Relaxed structures: P6/mmm YCu5(10-10) on P63/mmc Ru(10-11)

2 cells of YCu5(10-10) on 3 of Ru(10-11), with [1-21-3] along [1-10-1]; the film is strained by +1.0% and −2.6% in the plane and +1.1% along its normal. The learned potential PET-MAD placed the film on the substrate, for up to three pairs of terminations. DFT then relaxed up to 6 Å on each side of the interface, with the rest of the substrate held and the rest of the film rigid, and the same atoms of each slab alone.

The strained slab of P6/mmm YCu5(10-10) alone (30 Cu and 6 Y atoms), relaxed in r2SCAN+rVV10:
36
Lattice="-4.0487 -4.8653 0 4.0487 -4.8653 0 0 0 25.6" pbc="T T F"
Y -0.685 -8.01 7.109
Cu -2.704 -5.577 7.133
Cu 1.345 -5.575 7.133
Y -0.683 -3.144 7.109
Cu -0.678 -5.577 8.533
Cu 3.371 -5.577 8.534
Cu 1.346 -6.806 9.23
Cu -2.703 -4.347 9.231
Cu 1.346 -4.347 9.232
Cu 1.346 -1.941 9.23
Cu -0.677 -8.009 9.94
Cu -0.678 -3.143 9.94
Cu 1.347 -8.009 11.407
Y -0.683 -5.575 11.403
Y 3.366 -5.575 11.403
Cu 1.346 -3.143 11.407
Cu -0.677 -8.008 12.858
Cu -0.677 -3.142 12.858
Cu 1.348 -6.791 13.568
Cu -2.701 -4.358 13.571
Cu 1.347 -4.358 13.571
Cu 1.348 -1.926 13.568
Cu -0.677 -5.575 14.25
Cu 3.372 -5.575 14.25
Cu -2.703 -5.574 15.713
Cu 1.345 -5.574 15.713
Y -0.684 -8.006 15.762
Y -0.684 -3.141 15.762
Cu -0.682 -5.575 17.325
Cu 3.367 -5.575 17.325
Cu 1.343 -6.824 17.803
Cu -2.707 -4.325 17.803
Cu 1.342 -4.325 17.803
Cu 1.343 -1.959 17.803
Cu -0.683 -8.008 18.487
Cu -0.683 -3.143 18.487

The interface (30 Cu, 36 Ru and 6 Y atoms), relaxed in r2SCAN+rVV10:
72
Lattice="-4.0487 -4.8653 0 4.0487 -4.8653 0 0 0 38.4" pbc="T T F"
Ru -2.7 -5.038 7.505
Ru -0.001 -5.038 7.505
Ru 2.698 -5.038 7.505
Ru -1.35 -7.259 7.789
Ru 1.35 -7.259 7.789
Ru 0 -2.393 7.789
Ru -0.002 -8.813 9.461
Ru -1.352 -3.947 9.461
Ru 1.348 -3.947 9.461
Ru -2.7 -6.187 9.765
Ru 0 -6.187 9.765
Ru 2.699 -6.187 9.765
Ru -1.35 -7.674 11.515
Ru 1.349 -7.674 11.515
Ru -0.001 -2.808 11.515
Ru -1.35 -5.054 11.851
Ru 1.349 -5.054 11.851
Ru -0.001 -0.188 11.851
Ru -0.001 -6.554 13.539
Ru -1.351 -1.691 13.545
Ru 1.35 -1.691 13.545
Ru -2.7 -3.937 13.886
Ru -0.001 -3.938 13.893
Ru 2.698 -3.937 13.886
Ru -1.349 -5.401 15.611
Ru 1.347 -5.401 15.612
Ru -0.001 -0.564 15.583
Ru -0.001 -7.641 15.95
Ru -1.359 -2.775 15.96
Ru 1.357 -2.775 15.959
Ru -2.745 -4.369 17.557
Ru 2.743 -4.368 17.556
Ru -0.001 -4.293 17.605
Ru -1.32 -6.522 17.953
Ru 1.319 -6.522 17.954
Ru 0 -1.702 17.984
Cu -1.837 -3.423 19.541
Cu 1.825 -3.421 19.537
Cu -0.008 -9.621 19.918
Cu -0.005 -7.278 20.128
Cu -0.005 -4.85 20.088
Cu -0.006 -2.389 20.484
Cu -2.061 -5.933 20.565
Cu 2.048 -5.935 20.575
Cu -0.008 -5.936 22.253
Y -2.063 -3.479 22.292
Y 2.048 -3.476 22.29
Cu -0.005 -0.919 22.292
Cu -2.025 -5.893 23.755
Cu 2.012 -5.892 23.753
Cu -0.006 -9.525 24.455
Cu -0.007 -7.092 24.458
Cu -0.006 -4.66 24.455
Cu -0.007 -2.227 24.458
Cu -2.031 -3.444 25.169
Cu 2.018 -3.444 25.169
Cu -0.007 -8.31 26.61
Y -2.031 -5.873 26.616
Y 2.018 -5.873 26.616
Cu -0.007 -3.445 26.61
Cu -2.034 -3.443 28.079
Cu 2.014 -3.443 28.079
Cu -0.011 -9.518 28.783
Cu -0.01 -7.098 28.778
Cu -0.011 -4.653 28.783
Cu -0.01 -2.233 28.778
Cu -2.035 -5.876 29.479
Cu 2.014 -5.876 29.479
Cu -0.011 -5.881 30.881
Y -2.032 -3.445 30.913
Y 2.016 -3.445 30.913
Cu -0.011 -1.016 30.881

The strained slab of P6/mmm YCu5(10-10) alone (30 Cu and 6 Y atoms), relaxed in r2SCAN+rVV10:
36
Lattice="-4.0487 -4.8653 0 4.0487 -4.8653 0 0 0 25.6" pbc="T T F"
Cu -2.032 -3.473 7.137
Cu 2.017 -3.473 7.137
Cu -0.007 -9.524 7.79
Cu -0.007 -7.154 7.79
Cu -0.007 -4.659 7.79
Cu -0.008 -2.288 7.79
Cu -2.032 -5.906 8.25
Cu 2.017 -5.906 8.25
Y -2.031 -3.473 9.842
Y 2.017 -3.473 9.842
Cu -0.006 -5.906 9.873
Cu -0.006 -1.041 9.873
Cu -2.03 -5.905 11.335
Cu 2.018 -5.905 11.335
Cu -0.006 -9.554 12.03
Cu -0.006 -7.121 12.033
Cu -0.005 -4.688 12.03
Cu -0.006 -2.256 12.033
Cu -2.03 -3.473 12.744
Cu 2.019 -3.473 12.744
Cu -0.006 -8.339 14.185
Y -2.03 -5.902 14.191
Y 2.019 -5.902 14.191
Cu -0.006 -3.474 14.185
Cu -2.033 -3.471 15.654
Cu 2.015 -3.471 15.654
Cu -0.01 -9.547 16.358
Cu -0.009 -7.127 16.353
Cu -0.01 -4.681 16.358
Cu -0.009 -2.262 16.353
Cu -2.034 -5.904 17.054
Cu 2.014 -5.904 17.054
Cu -0.01 -5.91 18.456
Y -2.031 -3.474 18.488
Y 2.017 -3.474 18.488
Cu -0.01 -1.044 18.456
